Relaxed point defects in Cu2MgSiTeSe3 (Cm)

Each is one defect in a periodic cell, named by the atoms that it adds and removes. Nearby atoms may have rearranged, and its site needn't be the most stable one. Unless it was free, the lattice is the bulk crystal's, which may come from another functional.

Si in place of one Mg atom (Cu24Mg11Se36Si13Te12, charge +2), relaxed in r2SCAN:
96
Lattice="-12.417 0 -5.5582 -0.1706 8.1807 -11.0863 -0.1706 -8.1807 -11.0863" pbc="T T T"
Si -10.609 0.001 -25.055
Se -8.634 -0.001 -23.695
Te -4.768 0 -23.537
Cu -12.657 -2.131 -22.159
Cu -8.596 -1.923 -22.164
Cu -8.591 1.923 -22.161
Cu -12.65 2.13 -22.159
Se -6.534 -2.208 -20.879
Se -10.625 -1.839 -20.864
Se -10.622 1.84 -20.865
Se -6.533 2.21 -20.876
Mg -10.468 -4.113 -19.591
Si -2.42 0.002 -19.583
Mg -10.466 4.113 -19.591
Si -10.664 0 -19.455
Mg -6.32 -0.001 -19.496
Se -8.394 -4.094 -18.058
Se -8.392 4.09 -18.057
Te -4.551 -4.074 -18.006
Se -12.47 -0.001 -18.02
Se -4.128 -0.001 -18.047
Te -0.319 0.001 -18.016
Te -4.549 4.074 -18.006
Te -8.651 0 -17.944
Cu -8.509 -6.078 -16.68
Cu -8.51 6.075 -16.677
Cu -12.55 -6.281 -16.644
Cu -8.467 -2.156 -16.606
Cu -12.576 -1.959 -16.616
Cu -4.344 -1.947 -16.62
Cu -4.333 1.946 -16.618
Cu -12.569 1.961 -16.614
Cu -8.463 2.154 -16.606
Cu -12.553 6.28 -16.645
Se -6.453 -6.319 -15.41
Se -10.535 -2.379 -15.371
Se -6.406 -1.838 -15.363
Se -6.403 1.837 -15.365
Se -10.531 2.376 -15.368
Se -6.453 6.318 -15.409
Se -10.524 -6.166 -15.307
Se -2.294 -2.229 -15.329
Se -2.29 2.228 -15.328
Se -10.524 6.168 -15.301
Mg -6.249 -4.081 -14.061
Mg -10.385 -0.002 -14.137
Mg -6.248 4.079 -14.061
Mg -2.169 -0.001 -13.96
Si -10.586 -4.135 -13.876
Si -2.329 -4.108 -13.946
Si -6.468 0.001 -13.95
Si -10.579 4.134 -13.875
Si -2.329 4.109 -13.948
Se -8.321 0 -12.576
Se -12.426 -4.114 -12.516
Se -4.161 -4.089 -12.542
Se -12.422 4.112 -12.517
Se -4.159 4.088 -12.542
Te -8.539 -4.111 -12.446
Te -0.318 -4.111 -12.423
Te -4.474 0 -12.421
Te -8.536 4.112 -12.443
Te -0.318 4.112 -12.423
Cu -4.314 -6.022 -11.101
Cu -4.271 -2.162 -11.083
Cu -8.391 -1.93 -11.108
Cu -8.384 1.93 -11.104
Cu -4.271 2.161 -11.085
Cu -4.309 6.021 -11.098
Se -2.233 -6.327 -9.858
Se -10.465 -1.853 -9.857
Se -10.464 1.853 -9.859
Se -2.229 6.327 -9.853
Se -6.349 -2.269 -9.839
Se -2.23 -1.841 -9.815
Se -2.229 1.842 -9.819
Se -6.346 2.269 -9.837
Mg -6.165 -0.001 -8.555
Mg -2.101 -4.074 -8.507
Si -10.512 0.001 -8.475
Mg -2.101 4.072 -8.504
Si -6.408 -4.089 -8.409
Si -2.267 0.002 -8.411
Si -6.41 4.092 -8.411
Se -12.333 -0.001 -7.053
Te -8.48 -0.001 -7.006
Se -4.093 -0.001 -7.001
Te -0.226 0.001 -6.951
Cu -4.197 -1.955 -5.576
Cu -4.193 1.954 -5.576
Cu -0.11 -2.128 -5.547
Cu -0.112 2.129 -5.548
Se -2.163 -2.238 -4.277
Se -2.162 2.238 -4.273
Si -6.346 0 -2.985
Mg -2.07 -0.001 -2.937
